Relaxed structures: Fd-3m MgSc2S4(100) on Fd-3m C(100)

1 cell of MgSc2S4(100) on 9 of C(100), with [011] along [011]; the film is strained by +0.4% and +0.4% in the plane and −0.5% along its normal. The learned potential PET-MAD placed the film on the substrate, for up to three pairs of terminations. DFT then relaxed up to 6 Å on each side of the interface, with the rest of the substrate held and the rest of the film rigid, and the same atoms of each slab alone.

The interface (144 C, 18 H, 7 Mg, 28 S and 14 Sc atoms), relaxed in r2SCAN+rVV10:
211
Lattice="7.5494 0 0 0 7.5494 0 0 0 48" pbc="T T F"
H 2.271 1.26 6.887
H 4.787 1.26 6.887
H 7.304 1.26 6.887
H 2.271 3.776 6.887
H 4.787 3.776 6.887
H 7.304 3.776 6.887
H 2.271 6.293 6.887
H 4.787 6.293 6.887
H 7.304 6.293 6.887
H 1.154 1.255 7.652
H 3.671 1.255 7.652
H 6.187 1.255 7.652
H 1.154 3.772 7.652
H 3.671 3.772 7.652
H 6.187 3.772 7.652
H 1.154 6.288 7.652
H 3.671 6.288 7.652
H 6.187 6.288 7.652
C 0.148 1.259 7.904
C 2.665 1.259 7.904
C 5.181 1.259 7.904
C 0.148 3.775 7.904
C 2.665 3.775 7.904
C 5.181 3.775 7.904
C 0.148 6.292 7.904
C 2.665 6.292 7.904
C 5.181 6.292 7.904
C 2.511 0.001 8.739
C 5.028 0.001 8.739
C 7.544 0.001 8.739
C 2.511 2.517 8.739
C 5.028 2.517 8.739
C 7.544 2.517 8.739
C 2.511 5.034 8.739
C 5.028 5.034 8.739
C 7.544 5.034 8.739
C 1.256 0 9.639
C 3.773 0 9.639
C 6.289 0 9.639
C 1.256 2.517 9.639
C 3.773 2.517 9.639
C 6.289 2.517 9.639
C 1.256 5.033 9.639
C 3.773 5.033 9.639
C 6.289 5.033 9.639
C 1.259 1.258 10.522
C 3.775 1.258 10.522
C 6.292 1.258 10.522
C 1.259 3.775 10.522
C 3.775 3.775 10.522
C 6.292 3.775 10.522
C 1.259 6.291 10.522
C 3.775 6.291 10.522
C 6.292 6.291 10.522
C 0 1.258 11.41
C 2.516 1.258 11.41
C 5.033 1.258 11.41
C 0 3.774 11.41
C 2.516 3.774 11.41
C 5.033 3.774 11.41
C 0 6.291 11.41
C 2.516 6.291 11.41
C 5.033 6.291 11.41
C 0 0 12.296
C 2.517 0 12.296
C 5.033 0 12.296
C 0 2.517 12.296
C 2.517 2.517 12.296
C 5.033 2.517 12.296
C 0 5.033 12.296
C 2.517 5.033 12.296
C 5.033 5.033 12.296
C 1.258 0 13.185
C 3.775 0 13.185
C 6.291 0 13.185
C 1.258 2.517 13.185
C 3.775 2.517 13.185
C 6.291 2.517 13.185
C 1.258 5.033 13.185
C 3.775 5.033 13.185
C 6.291 5.033 13.185
C 1.258 1.258 14.075
C 3.775 1.258 14.075
C 6.291 1.258 14.075
C 1.258 3.775 14.075
C 3.775 3.775 14.075
C 6.291 3.775 14.075
C 1.258 6.291 14.075
C 3.775 6.291 14.075
C 6.291 6.291 14.075
C 0 1.258 14.965
C 2.517 1.258 14.965
C 5.033 1.258 14.965
C 0 3.775 14.965
C 2.517 3.775 14.965
C 5.033 3.775 14.965
C 0 6.291 14.965
C 2.517 6.291 14.965
C 5.033 6.291 14.965
C 0 0 15.854
C 2.517 0 15.854
C 5.033 0 15.854
C 0 2.517 15.854
C 2.517 2.517 15.854
C 5.033 2.517 15.854
C 0 5.033 15.854
C 2.517 5.033 15.854
C 5.033 5.033 15.854
C 1.258 0 16.744
C 3.775 0 16.744
C 6.291 0 16.744
C 1.258 2.517 16.744
C 3.775 2.517 16.744
C 6.291 2.517 16.744
C 1.258 5.033 16.744
C 3.775 5.033 16.744
C 6.291 5.033 16.744
C 1.259 1.258 17.616
C 3.783 1.251 17.65
C 6.286 1.265 17.634
C 1.264 3.773 17.614
C 6.281 3.777 17.632
C 1.259 6.292 17.614
C 6.284 6.282 17.634
C 3.778 3.773 17.653
C 3.78 6.3 17.651
C 2.517 1.247 18.52
C 0.001 1.269 18.478
C 2.513 3.772 18.521
C 7.547 3.783 18.468
C 0 6.27 18.475
C 2.514 6.31 18.517
C 5.04 1.257 18.583
C 5.034 3.774 18.584
C 5.037 6.293 18.584
C 0.012 2.578 19.339
C 0 7.521 19.295
C 2.488 0.014 19.432
C 2.497 2.469 19.393
C 0.013 4.994 19.362
C 2.498 5.072 19.376
C 5.067 0.003 19.505
C 5.045 2.514 19.499
C 5.032 5.033 19.504
C 1.25 2.521 20.268
C 1.255 5.036 20.253
C 1.176 7.539 20.258
C 6.406 7.517 20.349
C 3.763 0.029 20.4
C 3.706 2.512 20.406
C 6.364 2.532 20.353
C 3.667 5.045 20.356
C 6.393 5.023 20.355
C 0.747 1.257 20.966
C 6.891 1.254 20.965
C 1.607 3.776 21.1
C 0.904 6.289 21.093
C 3.706 1.275 21.197
C 6.426 3.746 21.242
C 3.298 3.775 21.222
C 3.651 6.318 21.233
C 6.756 6.281 21.225
S 0.232 3.781 22.382
Sc 5.014 5.023 22.385
S 2.29 6.349 22.378
Mg 3.284 1.144 23.315
S 5.368 1.309 24.806
S 1.365 1.298 24.926
Sc 7.226 3.227 24.93
S 5.364 5.08 24.855
Sc 7.15 6.958 25.009
S 1.233 5.124 25.184
Mg 3.35 5.097 26.255
Sc 1.466 1.325 27.525
Sc 5.2 1.33 27.468
S 7.093 3.045 27.474
S 7.079 7.143 27.493
S 3.342 3.07 27.589
S 3.348 7.122 27.594
Mg 7.134 5.088 28.829
S 1.598 1.321 30.084
S 5.123 1.299 30.087
Sc 3.359 3.196 30.149
S 1.598 5.096 30.216
S 5.122 5.073 30.215
Sc 3.361 6.971 30.152
Mg 7.137 1.315 31.472
S 3.352 3.325 32.728
S 3.373 6.85 32.731
Sc 1.475 5.087 32.796
Sc 5.25 5.09 32.792
S 7.126 3.326 32.861
S 7.149 6.85 32.858
Mg 3.36 1.313 34.117
S 1.275 5.075 35.345
S 1.308 1.449 35.408
S 5.355 5.133 35.36
Sc 7.118 7.038 35.395
Sc 7.017 3.235 35.508
S 5.314 1.313 35.64
Mg 3.31 4.894 36.607
S 3.206 7.068 37.849
Sc 1.527 1.479 37.862
S 7.382 7.15 37.867
S 7.098 3.046 38.186
Sc 5.303 0.946 38.321
S 3.45 3.145 38.414
Mg 7.238 5.364 39.587
Sc 3.383 5.455 39.801
S 5.343 6.795 40.359
S 1.482 5.483 41.086

The strained slab of Fd-3m MgSc2S4(100) alone (7 Mg, 28 S and 14 Sc atoms), relaxed in r2SCAN+rVV10:
49
Lattice="7.5494 0 0 0 7.5494 0 0 0 33.6" pbc="T T F"
S 3.743 6.931 7.196
S 5.087 3.065 7.904
Sc 3.735 5.025 8.468
Mg 3.628 1.192 8.682
Sc 6.751 3.12 9.929
S 1.419 4.977 9.852
S 1.311 1.33 10.08
S 5.411 1.037 10.408
S 5.334 5.216 10.432
Sc 7.293 6.897 10.393
Mg 3.146 5.115 11.661
S 7.129 3.109 12.632
Sc 1.504 1.406 12.752
Sc 5.313 1.305 12.88
S 3.404 3.067 12.91
S 3.346 7.147 12.931
S 7.271 7.107 12.855
Mg 7.127 5.058 14.157
S 1.59 1.29 15.413
S 5.115 1.268 15.416
Sc 3.352 3.166 15.478
S 5.114 5.043 15.543
S 1.59 5.065 15.544
Sc 3.353 6.94 15.481
Mg 7.129 1.285 16.801
S 3.344 3.295 18.056
Sc 1.467 5.056 18.125
Sc 5.242 5.059 18.121
S 3.365 6.82 18.059
S 7.118 3.296 18.189
S 7.141 6.82 18.187
Mg 3.352 1.283 19.445
S 1.3 1.419 20.736
S 1.267 5.044 20.674
S 5.348 5.102 20.689
Sc 7.11 7.008 20.723
Sc 7.009 3.205 20.836
S 5.306 1.282 20.968
Mg 3.303 4.864 21.935
Sc 1.519 1.448 23.191
S 3.198 7.038 23.178
S 7.375 7.12 23.196
S 7.091 3.016 23.515
Sc 5.295 0.916 23.65
S 3.442 3.115 23.743
Mg 7.23 5.333 24.916
Sc 3.376 5.424 25.13
S 5.336 6.764 25.688
S 1.474 5.452 26.414
